Relaxed point defects in Ag2SnTeS2 (Imm2)

Each is one defect in a periodic cell, named by the atoms that it adds and removes. Nearby atoms may have rearranged, and its site needn't be the most stable one. Unless it was free, the lattice is the bulk crystal's, which may come from another functional.

One S vacancy (Ag16S15Sn8Te8, charge -2), loosely relaxed in r2SCAN+rVV10:
47
Lattice="8.59 0 -6.0525 -8.59 0 -6.0525 0 12.3457 0" pbc="T T T"
Sn 0.02 0.281 -10.842
S 0.009 10.141 -10.469
Te -0.004 6.097 -10.42
Ag -2.124 10.011 -9.2
Ag 2.128 10.067 -9.18
Ag -2.843 2.318 -8.624
Ag 2.898 2.296 -8.622
Sn -2.156 6.211 -8.608
Sn 2.152 6.201 -8.606
S -6.359 4.092 -7.482
S 6.363 4.092 -7.482
Te -2.056 12.291 -7.47
S -6.372 8.226 -7.395
S 2.244 8.235 -7.364
S 6.388 8.236 -7.379
Te 2.087 12.297 -7.408
S -2.063 4.214 -7.283
S 2.081 4.194 -7.29
S -2.222 8.23 -7.342
Te 6.962 12.314 -7.185
Ag 0.016 8.561 -6.304
Ag -4.274 3.794 -6.1
Ag 4.28 3.76 -6.099
Ag 0.009 3.959 -5.851
Ag -4.325 8.524 -5.929
Ag 4.319 8.522 -5.922
Sn -4.457 12.2 -5.852
Sn 4.464 12.208 -5.786
Sn -0.007 0.077 -5.613
S -4.238 1.916 -4.475
S -0.013 10.305 -4.468
S 4.23 1.929 -4.419
Te -4.355 6.112 -4.405
Te 4.346 6.1 -4.409
Te -0.002 6.343 -4.367
S -0.038 2.061 -4.273
S 4.228 10.338 -4.207
S -4.234 10.357 -4.236
Ag 2.178 1.994 -2.966
Ag -2.067 10.22 -2.977
Ag 2.028 10.2 -2.99
Ag -2.262 1.965 -2.929
Sn -2.198 6.21 -2.608
Sn 2.192 6.2 -2.618
Te 1.615 12.318 -1.158
Ag 0 4.28 -0.452
Ag 0.01 8.395 -0.177

One Te vacancy (Ag16S16Sn8Te7, charge -2), loosely relaxed in r2SCAN+rVV10:
47
Lattice="8.59 0 -6.0525 -8.59 0 -6.0525 0 12.3457 0" pbc="T T T"
Sn 0.001 12.332 -11.598
S 0.005 2.07 -10.414
S 0.001 10.252 -10.408
Ag 2.139 9.97 -9.05
Ag 2.122 2.343 -9.03
Ag -2.121 2.381 -9.038
Ag -2.118 9.986 -9.013
Sn -1.709 6.192 -8.903
Sn 1.66 6.169 -8.855
Te -2.131 0.015 -7.354
S -2.134 4.222 -7.378
S 2.166 4.196 -7.377
S -2.152 8.141 -7.356
S 2.146 8.144 -7.368
Te 2.134 12.335 -7.352
Te -6.421 0.002 -7.344
Te 6.431 0.003 -7.348
S -6.38 4.149 -7.286
S 6.382 4.165 -7.282
S -6.392 8.19 -7.295
S 6.36 8.182 -7.29
Ag 0.011 3.908 -6.142
Ag -0.004 8.481 -6.138
Ag -4.178 3.975 -5.971
Ag 4.186 3.977 -5.951
Ag -4.206 8.338 -5.961
Ag 4.164 8.343 -5.939
Sn -4.264 -0.001 -5.52
Sn 0.002 0.015 -5.527
Sn 4.272 12.338 -5.519
S -4.306 2.042 -4.287
S 4.323 2.034 -4.286
S 0.005 2.075 -4.308
Te -4.352 6.155 -4.258
Te -0.036 6.19 -4.334
S -4.3 10.297 -4.297
S 0.009 10.303 -4.301
S 4.331 10.295 -4.288
Te 4.273 6.158 -4.228
Ag -2.146 2.329 -2.989
Ag 2.154 2.323 -3.003
Ag -2.142 10.024 -2.986
Ag 2.163 10.033 -2.996
Sn -2.216 6.172 -2.565
Sn 2.136 6.165 -2.554
Ag 0.001 3.603 -0.324
Ag -0.015 8.734 -0.34

One Te vacancy (Ag16S16Sn8Te7, charge -1, atomic moments summing to 0.7 μB), loosely relaxed in r2SCAN+rVV10:
47
Lattice="8.59 0 -6.0525 -8.59 0 -6.0525 0 12.3457 0" pbc="T T T"
Sn -0.005 12.335 -11.591
S 0.003 2.085 -10.414
S -0.002 10.24 -10.415
Ag 2.134 9.986 -9.067
Ag -2.127 2.349 -9.041
Ag 2.126 2.324 -9.04
Ag -2.124 9.999 -9.027
Sn 1.672 6.167 -8.75
Sn -1.707 6.182 -8.745
Te -6.431 0.001 -7.352
Te -2.138 0.006 -7.359
Te 6.428 0.007 -7.354
S -2.152 4.194 -7.355
S 2.17 4.181 -7.368
S 2.155 8.157 -7.366
Te 2.139 12.33 -7.361
S -6.383 4.151 -7.307
S 6.378 4.16 -7.305
S -6.392 8.192 -7.315
S -2.156 8.157 -7.338
S 6.359 8.183 -7.311
Ag 0.011 3.906 -6.152
Ag 0.007 8.477 -6.144
Ag -4.214 3.959 -5.964
Ag -4.232 8.371 -5.966
Ag 4.212 3.963 -5.948
Ag 4.193 8.368 -5.942
Sn -0.001 0.012 -5.529
Sn -4.275 12.344 -5.529
Sn 4.274 12.342 -5.526
S -4.298 2.04 -4.291
S 4.307 2.037 -4.286
S 0.003 2.079 -4.325
Te -4.425 6.169 -4.279
Te -0.016 6.186 -4.319
S -4.291 10.299 -4.297
S 0.004 10.295 -4.315
S 4.317 10.3 -4.29
Te 4.386 6.168 -4.242
Ag -2.136 2.32 -3.001
Ag 2.137 2.31 -3.006
Ag -2.134 10.037 -2.988
Ag 2.149 10.044 -3.005
Sn -2.227 6.17 -2.572
Sn 2.174 6.168 -2.56
Ag -0.018 8.74 -0.357
Ag -0.002 3.6 -0.334

One Ag vacancy (Ag15S16Sn8Te8, charge -1), loosely relaxed in r2SCAN+rVV10:
47
Lattice="8.59 0 -6.0525 -8.59 0 -6.0525 0 12.3457 0" pbc="T T T"
Ag -0.012 8.224 -11.972
Sn -0.003 12.339 -11.558
Te -0.01 5.833 -10.494
S 0.002 2.058 -10.412
S 0.007 10.228 -10.402
Ag -2.132 2.286 -9.126
Ag 2.137 2.293 -9.134
Ag -2.142 10.079 -9.094
Ag 2.146 10.086 -9.081
Sn -2.111 6.154 -8.644
Sn 2.088 6.159 -8.642
Te -2.153 0.012 -7.355
Te 2.148 0.023 -7.356
S -2.159 4.129 -7.355
S 2.167 4.131 -7.357
S -6.475 8.228 -7.352
S -2.139 8.201 -7.389
S 2.14 8.203 -7.383
S 6.472 8.24 -7.361
Te -6.449 0.014 -7.344
Te 6.447 0.004 -7.346
S -6.6 4.169 -7.241
S 6.627 4.185 -7.22
Ag 4.381 3.903 -6.153
Ag -4.372 3.905 -6.134
Ag 0.001 3.913 -6.053
Ag -0.004 8.447 -6.063
Ag -4.306 8.458 -6.092
Ag 4.305 8.453 -6.085
Sn -4.301 0.026 -5.543
Sn -0.005 0.036 -5.546
Sn 4.294 0.021 -5.545
S -4.248 2.082 -4.322
S -0.001 2.068 -4.293
S 4.266 2.082 -4.332
Te -4.295 6.181 -4.342
Te -0.005 6.197 -4.323
Te 4.28 6.176 -4.348
S -4.291 10.304 -4.334
S 0.009 10.316 -4.34
S 4.292 10.303 -4.331
Ag -2.141 10.082 -3.036
Ag 2.144 10.082 -3.015
Ag -2.145 2.378 -2.915
Ag 2.147 2.376 -2.948
Sn -2.157 6.146 -2.487
Sn 2.145 6.141 -2.49

One Sn vacancy (Ag16S16Sn7Te8, charge -4), loosely relaxed in r2SCAN+rVV10:
47
Lattice="8.59 0 -6.0525 -8.59 0 -6.0525 0 12.3457 0" pbc="T T T"
Ag 0.019 3.642 -12.082
Ag -0.047 8.535 -11.847
S 0.004 10.515 -10.474
S -0.01 1.872 -10.45
Te 0.005 6.077 -10.395
Ag -2.035 2.327 -9.215
Ag 2.011 2.3 -9.208
Ag -1.997 10.018 -9.227
Ag 2.018 10.028 -9.248
Sn -2.127 6.191 -8.577
Sn 2.135 6.191 -8.572
Te -2.183 0.011 -7.411
Te 2.164 0.002 -7.406
S -6.481 4.086 -7.438
S 6.509 4.092 -7.43
S -6.555 8.245 -7.4
S 6.539 8.256 -7.418
S -2.184 4.147 -7.337
S 2.216 4.136 -7.348
S -2.192 8.237 -7.34
S 2.197 8.246 -7.348
Te 6.749 0.001 -6.989
Te -6.755 12.34 -7.036
Ag 0.019 3.842 -6.098
Ag 4.393 3.844 -6.054
Ag -4.372 3.854 -6.056
Ag -4.415 8.537 -6.098
Ag 0.002 8.491 -6.07
Ag 4.397 8.542 -6.089
Sn -4.409 0.009 -5.651
Sn 4.391 0.006 -5.636
Sn -0.014 12.339 -5.642
Te -4.333 6.206 -4.365
Te 0.004 6.159 -4.358
Te 4.337 6.204 -4.364
S -4.268 2.034 -4.314
S -0.021 2.018 -4.338
S 4.258 2.034 -4.305
S -4.251 10.326 -4.319
S -0.01 10.328 -4.319
S 4.271 10.324 -4.3
Ag -2.201 1.887 -2.871
Ag 2.148 1.895 -2.907
Ag -2.196 10.441 -2.854
Ag 2.171 10.396 -2.879
Sn -2.159 6.178 -2.537
Sn 2.163 6.179 -2.533

One Sn vacancy (Ag16S16Sn7Te8, charge -2, atomic moments summing to 1.4 μB), loosely relaxed in r2SCAN+rVV10:
47
Lattice="8.59 0 -6.0525 -8.59 0 -6.0525 0 12.3457 0" pbc="T T T"
Ag 0.023 3.807 -12.087
Ag 0.032 8.595 -12.007
S 0.005 10.507 -10.496
S 0.003 2.011 -10.444
Te 0.005 6.162 -10.435
Ag -2.056 2.23 -9.168
Ag 2.036 2.254 -9.15
Ag 1.994 10.015 -9.24
Ag -2.035 10.08 -9.207
Sn -2.146 6.166 -8.602
Sn 2.16 6.16 -8.597
S -6.447 4.1 -7.43
S -2.143 4.099 -7.39
S 2.198 4.112 -7.362
S 6.482 4.093 -7.42
S -2.148 8.239 -7.392
S 2.2 8.222 -7.383
S -6.469 8.25 -7.418
S 6.503 8.255 -7.393
Te -2.21 12.325 -7.367
Te 2.147 12.304 -7.375
Te 6.704 0.006 -7.057
Te -6.802 12.335 -6.989
Ag -4.321 3.838 -6.078
Ag 0.018 3.861 -6.062
Ag -4.338 8.509 -6.066
Ag 0.025 8.497 -6.09
Ag 4.367 3.815 -6.047
Ag 4.358 8.512 -6.048
Sn 4.387 0.005 -5.627
Sn -4.442 12.338 -5.593
Sn -0.017 12.343 -5.595
Te -4.292 6.17 -4.372
Te -0.012 6.18 -4.367
Te 4.307 6.17 -4.373
S -4.283 2.039 -4.317
S -0.023 2.03 -4.317
S 4.254 2.011 -4.273
S -4.283 10.304 -4.289
S -0.006 10.309 -4.314
S 4.274 10.327 -4.285
Ag -2.203 1.944 -2.888
Ag 2.129 1.941 -2.892
Ag -2.181 10.376 -2.89
Ag 2.154 10.403 -2.884
Sn 2.146 6.178 -2.555
Sn -2.151 6.18 -2.524

One Sn vacancy (Ag16S16Sn7Te8, charge -3, atomic moments summing to 0.7 μB), relaxed in r2SCAN+rVV10:
47
Lattice="8.59 0 -6.0525 -8.59 0 -6.0525 0 12.3457 0" pbc="T T T"
Ag -0.031 8.533 -11.929
S -0.005 2.076 -10.384
Te 0.001 6.104 -10.433
S 0 10.403 -10.395
Ag -2.093 2.27 -9.155
Ag -2.083 10.044 -9.217
Ag 2.092 10.042 -9.239
Ag 2.069 2.248 -9.142
Sn -2.143 6.174 -8.588
Sn 2.143 6.174 -8.585
S -6.446 4.083 -7.466
S 6.475 4.09 -7.451
S 2.206 4.126 -7.352
S -2.173 8.227 -7.365
S 2.184 8.233 -7.371
S -6.519 8.251 -7.412
S 6.511 8.258 -7.426
Te -2.181 12.332 -7.394
Te 2.171 12.316 -7.384
S -2.176 4.133 -7.345
Te -6.763 0.002 -7.004
Te 6.75 0.009 -6.983
Ag 0.017 3.844 -6.088
Ag 4.379 3.845 -6.05
Ag -4.361 3.852 -6.055
Ag -4.379 8.526 -6.098
Ag 0.004 8.491 -6.072
Ag 4.372 8.537 -6.091
Sn -4.412 0.01 -5.637
Sn 4.399 0.008 -5.626
Sn -0.011 12.335 -5.62
Te -4.319 6.197 -4.368
Te 0.001 6.165 -4.376
Te 4.319 6.2 -4.365
S -4.261 2.035 -4.314
S -0.018 2.02 -4.335
S 4.246 2.034 -4.307
S -4.225 10.322 -4.325
S -0.01 10.318 -4.319
S 4.237 10.323 -4.307
Ag -2.188 1.886 -2.885
Ag 2.137 1.877 -2.909
Ag -2.174 10.444 -2.858
Ag 2.142 10.418 -2.873
Sn -2.154 6.181 -2.547
Sn 2.15 6.184 -2.546
Ag 0.022 3.733 -0.053

One Sn vacancy (Ag16S16Sn7Te8, charge -1, atomic moments summing to 0.7 μB), loosely relaxed in r2SCAN+rVV10:
47
Lattice="8.59 0 -6.0525 -8.59 0 -6.0525 0 12.3457 0" pbc="T T T"
Ag 0.095 8.652 -11.946
S 0.018 10.696 -10.615
S 0.014 2.013 -10.501
Te 0.004 6.164 -10.454
Ag 1.911 9.958 -9.323
Ag -1.962 10.081 -9.251
Ag -2.013 2.24 -9.183
Ag 2.02 2.208 -9.131
Sn 2.168 6.141 -8.62
Sn -2.142 6.156 -8.619
S -6.448 4.105 -7.406
S -2.144 4.089 -7.396
S 2.172 4.081 -7.383
S 6.45 4.119 -7.414
S -6.447 8.245 -7.391
S -2.115 8.241 -7.428
S 2.198 8.228 -7.426
Te -2.233 12.316 -7.362
Te 2.149 12.262 -7.363
S 6.539 8.243 -7.334
Te 6.68 0.013 -7.066
Te -6.84 12.315 -6.985
Ag -4.316 3.823 -6.072
Ag 8.579 3.83 -6.059
Ag 0.011 3.856 -6.052
Ag -4.288 8.507 -6.072
Ag 0.042 8.504 -6.089
Ag 4.349 8.519 -6.057
Ag 4.333 3.816 -6.037
Sn 4.375 0.017 -5.579
Sn -4.459 12.308 -5.563
Sn -0.021 12.34 -5.565
Te -4.278 6.168 -4.375
Te -0.008 6.185 -4.369
Te 4.282 6.18 -4.366
S -4.303 2.011 -4.305
S -0.028 2.022 -4.303
S -4.3 10.285 -4.255
S 0 10.31 -4.295
S 4.306 10.325 -4.263
S 4.254 2.017 -4.236
Ag 2.12 1.944 -2.871
Ag -2.224 1.979 -2.886
Ag -2.182 10.329 -2.88
Ag 2.171 10.388 -2.876
Sn -2.136 6.205 -2.53
Sn 2.142 6.177 -2.546

One interstitial S atom (Ag16S17Sn8Te8, charge -2), loosely relaxed in r2SCAN+rVV10:
49
Lattice="8.59 0 -6.0525 -8.59 0 -6.0525 0 12.3457 0" pbc="T T T"
Ag -0.034 8.238 -12.012
Ag -0.043 4.06 -11.907
Sn 0.037 12.318 -11.618
S 0.181 2.006 -10.38
S 0.076 10.266 -10.414
Te 0.101 6.185 -10.191
Ag -2.036 2.378 -9.37
Ag 2.269 2.433 -8.961
Ag 2.165 9.942 -9.02
Ag -2.002 10.22 -9.039
Sn -2.132 6.237 -8.685
Sn 3.053 6.323 -7.986
S -2.109 4.094 -7.537
S -6.564 8.264 -7.463
Te 2.142 0.015 -7.361
Te -2.16 0.164 -7.366
S -2.112 8.315 -7.432
Te -6.435 12.288 -7.4
Te 6.435 0.038 -7.344
S -6.52 4.148 -7.293
S 2.042 4.227 -7.259
S 6.423 8.314 -7.26
S 6.434 4.035 -7.212
S 2.054 8.345 -7.08
Ag -4.354 8.605 -6.405
Ag -4.31 3.616 -6.312
Ag 4.205 3.794 -6.003
Ag -0.144 4.156 -5.969
Ag -0.146 8.366 -5.862
Ag 4.306 8.614 -5.92
Sn -0.022 0.075 -5.558
Sn 4.281 0.036 -5.541
Sn -4.304 12.309 -5.55
Te -3.493 5.957 -4.956
S 0.019 2.142 -4.358
S -5.675 6.816 -4.383
S -4.339 10.22 -4.404
S -4.277 2.022 -4.332
Te 4.228 6.182 -4.315
S -0.109 10.401 -4.293
S 4.264 2.02 -4.22
S 4.355 10.425 -4.185
Te -0.219 6.217 -4.082
Ag 2.091 10.028 -3.192
Ag -2.122 2.368 -3.044
Ag -2.279 10.045 -3.003
Ag 2.092 2.298 -2.938
Sn 2.079 6.154 -2.565
Sn -2.646 6.154 -2.243

One interstitial S atom (Ag16S17Sn8Te8, charge -1, atomic moments summing to 0.7 μB), loosely relaxed in r2SCAN+rVV10:
49
Lattice="8.59 0 -6.0525 -8.59 0 -6.0525 0 12.3457 0" pbc="T T T"
Ag -0.074 4.011 -11.929
Sn 0.026 0.02 -11.598
Te -0.042 6.268 -10.38
S 0.076 10.317 -10.376
S 0.183 2.045 -10.346
Ag -2.046 2.324 -9.327
Ag -2.041 10.192 -9.063
Ag 2.187 9.879 -9.043
Ag 2.29 2.39 -8.921
Sn -2.127 6.189 -8.651
Sn 3.08 6.272 -7.937
S -2.092 4.065 -7.504
Te -2.161 0.12 -7.357
S -6.475 8.276 -7.422
S -2.03 8.288 -7.439
Te -6.457 12.324 -7.389
Te 2.146 12.319 -7.363
Te 6.436 0.032 -7.331
S 6.41 4.022 -7.259
S -6.535 4.15 -7.297
S 6.413 8.316 -7.274
S 2.019 4.207 -7.242
S 2.071 8.309 -7.101
Ag -4.252 8.663 -6.363
Ag -4.306 3.704 -6.305
Ag 4.215 3.779 -6.019
Ag -0.135 4.078 -5.938
Ag 4.312 8.591 -5.907
Ag -0.09 8.337 -5.824
Sn -4.324 0.024 -5.569
Sn -0.015 0.047 -5.556
Sn 4.279 0.031 -5.54
Te -3.602 6.164 -5.048
S -4.281 2.091 -4.351
S -5.847 6.621 -4.355
S -4.328 10.284 -4.389
S 0.022 2.099 -4.334
Te 4.241 6.17 -4.295
S -0.088 10.373 -4.284
S 4.27 2.022 -4.226
S 4.336 10.414 -4.189
Te -0.213 6.17 -4.078
Ag -2.127 2.317 -3.052
Ag 2.095 10.053 -3.145
Ag 2.111 2.321 -2.96
Ag -2.254 10.056 -3.015
Sn 2.086 6.174 -2.54
Sn -2.61 6.161 -2.276
Ag -0.006 8.452 -0.013

One interstitial Te atom (Ag16S16Sn8Te9, charge -2), loosely relaxed in r2SCAN+rVV10:
49
Lattice="8.59 0 -6.0525 -8.59 0 -6.0525 0 12.3457 0" pbc="T T T"
Sn -0.688 12.336 -11.286
S -0.123 2.223 -10.452
Te -0.004 5.973 -10.386
S -0.149 10.137 -10.366
Ag 2.097 9.935 -9.287
Ag 2.062 2.36 -9.213
Ag -2.105 2.445 -8.909
Ag -2.127 9.924 -8.838
Sn -2.155 6.134 -8.595
Sn 2.209 6.198 -8.637
Te 1.544 12.327 -7.749
S 6.34 8.19 -7.503
Te 4.441 11.857 -7.524
S -6.32 4.088 -7.394
S 2.399 4.155 -7.402
S 2.248 8.222 -7.38
Te -2.141 0.009 -7.282
S 6.325 4.097 -7.337
S -6.652 8.075 -7.263
S -2.205 4.221 -7.154
S -2.055 8.065 -7.188
Te -6.736 0.013 -6.981
Ag 0.145 3.563 -6.63
Ag -4.378 8.648 -6.484
Ag 4.322 9.251 -6.256
Ag 0.183 8.084 -5.986
Ag 8.305 8.296 -5.987
Ag -4.389 3.879 -5.777
Ag 4.358 4.023 -5.678
Sn -4.355 0.043 -5.612
Sn 0.023 12.212 -5.516
Sn 5.056 0.095 -4.828
S 0.081 2.067 -4.548
S -4.307 10.228 -4.49
Te 0 5.788 -4.368
Te -4.305 6.35 -4.441
Te 4.308 6.526 -4.352
S 0.257 10.083 -4.426
S -4.225 1.998 -4.18
S 4.176 2.188 -4.003
S 4.204 10.343 -3.942
Ag -2.06 9.687 -3.545
Ag -1.963 2.25 -2.997
Ag 1.907 1.988 -2.834
Sn -2.188 6.1 -2.607
Sn 2.143 6.126 -2.585
Ag 2.047 10.204 -2.609
Te -1.282 12.098 -1.897
Ag 0.025 3.725 -0.397

One interstitial Te atom (Ag16S16Sn8Te9, charge -1, atomic moments summing to 0.7 μB), relaxed in r2SCAN+rVV10:
49
Lattice="8.59 0 -6.0525 -8.59 0 -6.0525 0 12.3457 0" pbc="T T T"
Sn -0.569 0.019 -11.354
S -0.096 2.22 -10.415
Te -0.005 6.017 -10.38
S -0.132 10.168 -10.386
Ag 2.086 9.895 -9.293
Ag 2.091 2.368 -9.167
Ag -2.15 2.454 -8.973
Ag -2.128 9.965 -8.87
Sn -2.154 6.148 -8.593
Sn 2.184 6.174 -8.604
Te 1.637 12.319 -7.73
S 6.368 8.204 -7.511
Te 4.484 11.715 -7.458
S -6.347 4.103 -7.382
S 2.358 4.14 -7.359
S 6.346 4.067 -7.353
S 2.247 8.215 -7.374
Te -2.134 0.038 -7.3
S -6.62 8.096 -7.263
S -2.226 4.211 -7.196
S -2.056 8.098 -7.222
Te -6.719 0.048 -7.058
Ag 0.097 3.704 -6.496
Ag -4.353 8.545 -6.405
Ag 4.365 8.987 -6.076
Ag 0.146 8.16 -6.007
Ag 8.352 8.311 -6
Ag -4.376 3.887 -5.831
Ag 4.372 3.977 -5.734
Sn -4.365 0.009 -5.622
Sn 0.024 12.277 -5.524
Sn 5.149 0.052 -4.78
S 0.062 2.112 -4.513
S -4.326 10.207 -4.503
Te -4.328 6.298 -4.413
Te 4.299 6.441 -4.365
S 0.244 10.138 -4.443
Te -0.025 5.887 -4.35
S -4.277 1.983 -4.235
S 4.16 2.135 -4.075
S 4.188 10.318 -3.933
Ag -2.065 9.695 -3.566
Ag -2.057 2.273 -3.081
Ag 1.938 2.083 -2.871
Sn -2.205 6.092 -2.582
Sn 2.132 6.138 -2.568
Ag 2.027 10.186 -2.629
Te -1.36 12.128 -1.954
Ag 0.014 3.779 -0.303

One interstitial Ag atom (Ag17S16Sn8Te8, charge +1), loosely relaxed in r2SCAN+rVV10:
49
Lattice="8.59 0 -6.0525 -8.59 0 -6.0525 0 12.3457 0" pbc="T T T"
Ag -0.007 3.906 -12.061
Sn -0.006 0.015 -11.618
S -0.014 2.04 -10.359
Te -0.004 6.2 -10.383
S -0.14 10.285 -10.445
Ag 1.942 10.01 -9.236
Ag -2.141 2.307 -9.055
Ag 2.14 2.33 -9.135
Ag -2.184 10.07 -8.98
Sn -2.137 6.17 -8.557
Sn 2.15 6.163 -8.589
Ag 4.273 10.348 -7.783
S 6.478 4.119 -7.357
S 2.217 8.239 -7.371
S 6.374 8.235 -7.358
Te -6.445 0.023 -7.342
Te -2.148 0.026 -7.348
Te 2.165 0.063 -7.348
Te 6.413 0.071 -7.342
S -6.456 4.132 -7.306
S -2.125 4.131 -7.318
S 2.137 4.124 -7.346
S -6.451 8.213 -7.316
S -2.128 8.211 -7.311
Ag -4.288 3.865 -6.084
Ag 4.311 3.878 -6.146
Ag -4.294 8.347 -6.06
Ag 0.051 8.429 -6.098
Ag 0.012 3.909 -6.028
Ag 4.282 8.382 -5.797
Sn -4.302 0.027 -5.561
Sn 0.001 0.008 -5.562
Sn 4.29 0.107 -5.457
S -4.29 10.272 -4.379
S 0.131 10.284 -4.379
S 0.039 2.045 -4.321
S -4.287 2.055 -4.31
S 4.295 2.162 -4.272
Te -4.301 6.124 -4.342
Te 4.286 6.073 -4.29
Te -0.004 6.195 -4.329
S 4.299 10.366 -4.263
Ag -1.958 10.019 -3.158
Ag -2.117 2.329 -3.096
Ag 2.141 2.308 -2.986
Ag 2.181 10.072 -2.934
Sn -2.164 6.167 -2.535
Sn 2.122 6.166 -2.499
Ag -0.044 8.427 -0.059

One interstitial Sn atom (Ag16S16Sn9Te8, charge +2), loosely relaxed in r2SCAN+rVV10:
49
Lattice="8.59 0 -6.0525 -8.59 0 -6.0525 0 12.3457 0" pbc="T T T"
Sn -0.034 0.196 -11.828
S -0.069 2.176 -10.522
S -0.036 10.509 -10.494
Te 0.025 6.202 -10.398
Sn 2.207 9.236 -10.058
Ag 2.13 2.184 -9.454
Ag -2.174 2.411 -9.165
Ag -2.158 10.133 -9.097
Sn 2.149 5.858 -8.591
Sn -2.152 6.202 -8.603
Te -6.462 0.032 -7.527
Te -2.095 0.113 -7.508
Te 6.37 0.126 -7.495
S 2.212 3.762 -7.482
S -6.466 8.319 -7.484
Te 2.128 12.344 -7.463
S -6.414 4.235 -7.373
S -2.1 4.174 -7.364
S 6.367 4.163 -7.359
S -2.142 8.29 -7.42
S 6.523 8.282 -7.412
Ag 2.076 9.734 -7.259
S 2.134 7.425 -6.751
Ag 0.086 3.868 -6.212
Ag -4.326 8.596 -6.227
Ag -4.256 4.079 -6.115
Ag -8.549 8.51 -6.06
Ag 4.461 8.483 -6.085
Ag 4.246 3.9 -6.032
Ag -0.213 8.476 -5.885
Sn -4.292 0.237 -5.795
Sn -0.045 0.099 -5.61
Sn 4.303 0.095 -5.611
S -4.188 10.512 -4.505
S 0.01 2.133 -4.386
S -4.235 2.18 -4.439
Te -0.066 6.097 -4.376
Te 4.353 6.199 -4.368
S 4.352 10.353 -4.433
S 4.252 2.082 -4.311
Te -4.322 6.317 -4.346
S -0.013 10.405 -4.348
Ag 2.196 10.094 -3.238
Ag -2.116 2.409 -3.11
Ag 2.096 2.396 -3.02
Ag -2.139 10.136 -3.014
Sn 2.142 6.223 -2.636
Sn -2.146 6.194 -2.539
Ag -0.022 4.011 -0.172

S in place of one Ag atom (Ag15S17Sn8Te8, charge +1), loosely relaxed in r2SCAN+rVV10:
48
Lattice="8.59 0 -6.0525 -8.59 0 -6.0525 0 12.3457 0" pbc="T T T"
Sn 0.155 12.191 -11.783
Ag -0.209 8.365 -11.692
S 0.498 2.149 -10.737
Te -0.238 5.917 -10.382
S 0.016 10.413 -10.213
Ag -1.6 2.507 -9.322
Ag 2.342 10.008 -9.278
Ag -2.223 10.187 -8.914
Ag 2.417 2.337 -8.728
Sn 1.929 6.185 -8.589
Sn -2.313 6.219 -8.543
Te -6.271 12.192 -7.48
Te -2.02 0.235 -7.42
Te 6.542 0.194 -7.417
S -2.421 4.093 -7.425
S 2.011 8.276 -7.418
Te 2.225 12.241 -7.366
S -6.382 3.776 -7.295
S 6.096 4.257 -7.349
S -2.172 8.245 -7.287
S 6.372 8.315 -7.259
S 1.869 4.216 -7.215
S -6.719 8.212 -7.245
Ag -4.449 8.625 -6.356
Ag 4.141 8.363 -6.111
Ag -0.393 3.843 -6.038
Ag 4.012 3.899 -5.96
Ag -0.025 8.379 -5.934
Ag -4.291 4.017 -5.671
Sn -4.181 0.081 -5.598
Sn 0.074 12.32 -5.561
Sn 4.412 12.314 -5.594
S -4.126 10.324 -4.46
S 4.644 2.012 -4.356
S 4.361 10.251 -4.375
S 0.184 2.044 -4.331
Te -4.503 6.435 -4.348
S -0.001 10.3 -4.29
S -4.173 2.011 -4.181
Te -0.194 6.105 -4.238
Te 4.035 6.185 -4.22
Ag 2.454 2.083 -3.263
Ag -1.924 2.613 -3.117
Ag 2.198 9.844 -3.128
Ag -2.139 10.196 -2.878
Sn -2.401 6.296 -2.473
Sn 1.914 6.132 -2.369
S 0.34 3.172 -0.467

Te in place of one Ag atom (Ag15S16Sn8Te9, charge +3), loosely relaxed in r2SCAN+rVV10:
48
Lattice="8.59 0 -6.0525 -8.59 0 -6.0525 0 12.3457 0" pbc="T T T"
Ag 0.124 8.292 -11.996
Sn -0.074 12.105 -11.597
S -0.062 1.951 -10.363
Te 0.027 5.942 -10.447
S -0.083 10.145 -10.257
Ag 2.144 10.017 -9.141
Ag 2.056 2.232 -8.972
Ag -2.208 2.277 -8.974
Ag -2.32 9.993 -9.034
Sn 2.174 6.149 -8.596
Sn -2.118 6.152 -8.595
S -6.219 4.246 -7.392
S 6.3 4.152 -7.42
S 2.134 8.208 -7.372
Te -2.197 12.318 -7.377
Te 2.079 12.282 -7.368
Te -6.52 0.072 -7.334
Te 6.395 0.13 -7.332
S -2.105 4.129 -7.32
S 2.208 4.115 -7.34
S -2.044 8.184 -7.338
S 6.553 8.297 -7.261
S -6.354 8.395 -7.305
Ag 4.301 8.492 -6.215
Ag 0.061 3.888 -6.096
Ag -4.176 8.52 -6.067
Ag 0.058 8.473 -5.978
Ag -4.162 3.913 -5.937
Ag 4.251 3.963 -5.908
Sn -4.33 0.012 -5.557
Sn -0.059 -0.001 -5.558
Sn 4.211 0.035 -5.557
Te 4.336 6.296 -4.358
S 4.251 10.285 -4.396
S -4.419 2.051 -4.302
S -0.032 2.071 -4.339
S 4.277 2.061 -4.276
Te -4.241 6.245 -4.335
Te 0.052 6.154 -4.329
S -4.276 10.314 -4.302
S -0.063 10.317 -4.278
Ag -2.236 2.316 -3.185
Ag 2.111 2.373 -3.084
Ag 2.119 10.174 -3.063
Ag -2.186 10.156 -2.914
Sn -2.089 6.318 -2.542
Sn 2.19 6.383 -2.546
Te 0.031 3.292 -0.417
